Relaxed structures from a DFT study of the reaction Al-O + HCl → Al-Cl + H-O of one molecule with one Al-O bond in amorphous Al2O3

They can include metastable forms, forms that only their symmetry keeps from distorting, and reference structures, such as a clean host or a free molecule. Many lattices were held, and may come from another functional. Learned potentials proposed many of the starting structures, and made any amorphous part.

A cell of the film with the gas or its products, at a minimum along the reaction's path (44 Al, 1 Cl, 1 H and 66 O atoms), relaxed in r2SCAN+rVV10:
112
Lattice="10.6139 0.2019 -0.0812 0.2051 10.4397 0.0817 -0.0817 0.0798 10.5084" pbc="T T T"
O 9.311 0.875 0.038
O 2.83 6.048 0.085
Al 6.686 8.236 0.218
O 5.581 1.713 0.253
O 0.567 4.613 0.423
O 4.965 7.94 0.437
Al 4.947 3.367 0.638
Al 9.156 7.161 0.699
Al 0.076 1.572 0.841
O 5.526 5.111 0.847
O 8.567 5.201 0.779
Al 1.214 6.272 0.844
O 6.875 9.919 0.906
O 1.808 2.248 0.989
Al 4.273 6.452 1.007
Al 0.681 8.838 1.089
O 9.526 8.921 1.322
Al 8.606 10.382 1.277
O 0.838 0.074 1.644
O 3.544 0.136 1.601
Al 5.321 0.487 1.568
O 9.768 3.058 1.579
O 7.438 7.243 1.667
Al 7.061 5.256 1.78
O 10.339 6.511 1.944
O 1.83 7.726 1.853
Al 10.305 4.758 2.064
O 4.24 3.127 2.33
O 6.9 3.488 2.364
O 8.496 1.029 2.537
Al 2.455 2.971 2.493
O 3.971 6.495 2.748
Al 2.208 0.131 2.797
Al 8.518 2.808 2.835
O 1.253 4.151 2.978
O 5.95 0.988 3.15
Al 5.641 2.715 3.412
Al 7.589 7.68 3.391
O 9.184 4.47 3.518
Al 2.532 7.512 3.496
O 6.767 5.803 3.615
O 2.302 1.646 3.662
O 8.251 9.258 3.826
O 6.039 8.212 3.989
O 2.241 9.269 3.957
Al 7.738 0.558 4.129
Al 5.066 6.738 4.108
O 1.48 6.369 4.384
O 8.064 2.319 4.517
Al 1.1 4.576 4.732
Al 8.225 5.345 4.698
O 8.678 7.025 4.74
O 3.778 7.799 4.896
O 5.309 2.803 5.16
O 2.616 3.829 5.201
O 0.289 2.775 5.339
Al 9.088 8.687 5.305
O 4.544 10.299 5.342
Al 1.933 2.039 5.397
O 4.802 5.516 5.454
Al 5.826 9.087 5.502
O 9.359 10.603 5.529
H 3.887 5.899 5.612
O 0.239 8.489 5.573
Al 3.079 9.365 5.631
O 6.697 0.217 5.749
Al 9.215 2.828 5.766
O 1.611 0.321 5.941
Al 0.802 6.91 5.944
Al 5.158 1.229 6.039
Al 4.068 3.703 6.162
O 8.271 4.348 6.175
O 0.203 5.245 6.163
Al 0.297 10.081 6.381
O 3.353 1.989 6.569
O 5.845 7.821 6.72
O 8.29 8.752 6.934
Cl 2.718 6.66 6.979
O 9.019 1.898 7.224
Al 8.413 10.598 7.168
Al 5.279 6.162 7.3
O 3.407 9.392 7.556
O 4.481 4.531 7.668
O 5.156 1.122 7.805
O 0.356 7.166 7.783
Al 8.028 4.64 7.937
Al 0.4 5.391 7.93
O 6.972 6.009 7.858
O 10.368 10.059 7.947
Al 3.375 0.75 7.978
Al 7.276 7.829 8.068
O 1.74 4.463 8.555
O 9.537 5.212 8.617
O 7.551 0.602 8.696
O 4.481 6.744 8.812
Al 0.463 8.51 8.915
Al 8.864 1.847 9.021
Al 3.369 5.2 9.047
Al 4.388 8.55 9.02
O 6.155 9.001 8.976
O 2.252 1.482 9.145
Al 5.872 0.481 9.29
O 7.993 3.419 9.255
O 10.499 2.772 9.614
O 4.251 10.269 9.709
Al 1.741 3.131 9.805
O 7.999 7.675 9.779
O 3.517 3.726 10.101
Al 9.478 4.254 10.144
O 1.587 9.398 10.081
O 0.092 7.459 10.329
Al 2.54 0.285 10.482

A cell of the film after the reaction (44 Al, 1 Cl, 1 H and 66 O atoms), relaxed in r2SCAN+rVV10:
112
Lattice="10.6139 0.2019 -0.0812 0.2051 10.4397 0.0817 -0.0817 0.0798 10.5084" pbc="T T T"
O 9.291 0.885 0.031
O 2.824 6.03 0.099
O 5.582 1.709 0.239
Al 6.664 8.236 0.24
O 0.556 4.617 0.395
O 4.946 7.937 0.461
Al 4.953 3.366 0.625
Al 9.137 7.169 0.709
Al 0.071 1.584 0.809
O 8.561 5.204 0.77
Al 1.199 6.275 0.821
O 5.52 5.109 0.878
O 6.87 9.923 0.916
O 1.803 2.267 0.982
Al 4.259 6.448 1.035
Al 0.666 8.84 1.049
O 9.527 8.928 1.332
Al 8.6 10.383 1.277
O 0.865 0.083 1.567
O 3.548 0.145 1.589
Al 5.321 0.492 1.562
O 9.769 3.055 1.562
O 7.422 7.262 1.679
Al 7.074 5.247 1.787
O 1.807 7.737 1.824
O 10.334 6.502 1.926
Al 10.335 4.746 2.037
O 4.259 3.11 2.318
O 6.928 3.466 2.361
Al 2.474 2.978 2.478
O 8.525 1.01 2.554
Al 2.2 0.152 2.763
Al 8.549 2.795 2.841
O 3.922 6.498 2.782
O 1.289 4.17 2.941
O 5.956 0.976 3.151
Al 5.656 2.703 3.401
Al 7.543 7.616 3.434
O 9.315 4.418 3.547
Al 2.435 7.538 3.481
O 2.295 1.653 3.644
O 6.951 5.75 3.593
O 8.163 9.238 3.863
O 2.195 9.307 3.926
Al 7.729 0.556 4.128
O 5.997 8.127 4.088
Al 4.864 6.802 4.223
O 1.395 6.38 4.34
O 8.062 2.317 4.518
Al 1.078 4.583 4.696
Al 8.395 5.357 4.688
O 8.744 7.044 4.746
O 3.627 7.813 4.926
O 5.283 2.831 5.148
O 2.609 3.834 5.157
H 5.932 4.999 5.168
O 0.289 2.774 5.343
Al 9.105 8.694 5.299
Al 1.926 2.05 5.375
O 5.132 5.479 5.447
O 4.552 10.287 5.351
Al 5.884 9.121 5.549
O 9.36 10.588 5.519
O 0.261 8.49 5.606
Al 3.05 9.397 5.62
O 6.696 0.26 5.764
Al 9.216 2.821 5.766
O 1.601 0.342 5.937
Al 5.132 1.252 6.038
Al 0.854 6.908 5.95
O 0.184 5.252 6.148
Al 4.012 3.729 6.183
O 8.276 4.354 6.162
Al 0.295 10.092 6.392
O 3.335 2.001 6.563
Cl 2.813 6.399 6.845
O 5.775 7.872 6.774
O 8.252 8.753 6.918
O 9.035 1.88 7.218
Al 8.41 10.598 7.169
Al 5.239 6.18 7.292
O 3.344 9.371 7.546
O 4.531 4.501 7.68
O 5.122 1.105 7.798
O 6.953 6.037 7.842
O 0.506 7.146 7.783
Al 8.019 4.678 7.92
Al 0.42 5.371 7.915
O 10.349 10.03 7.946
Al 3.343 0.734 7.973
Al 7.248 7.842 8.084
O 1.74 4.429 8.55
O 9.535 5.248 8.595
O 7.53 0.618 8.684
O 4.45 6.745 8.82
Al 0.495 8.497 8.897
Al 8.843 1.861 9.014
Al 3.366 5.196 9.037
Al 4.365 8.544 9
O 6.137 9.011 9.001
O 2.227 1.468 9.144
O 7.99 3.445 9.223
Al 5.852 0.479 9.282
O 10.484 2.779 9.596
O 4.224 10.26 9.694
Al 1.744 3.122 9.801
O 7.978 7.681 9.789
O 3.522 3.721 10.092
Al 9.471 4.275 10.118
O 1.601 9.371 10.053
O 0.068 7.466 10.312
Al 2.522 0.268 10.48
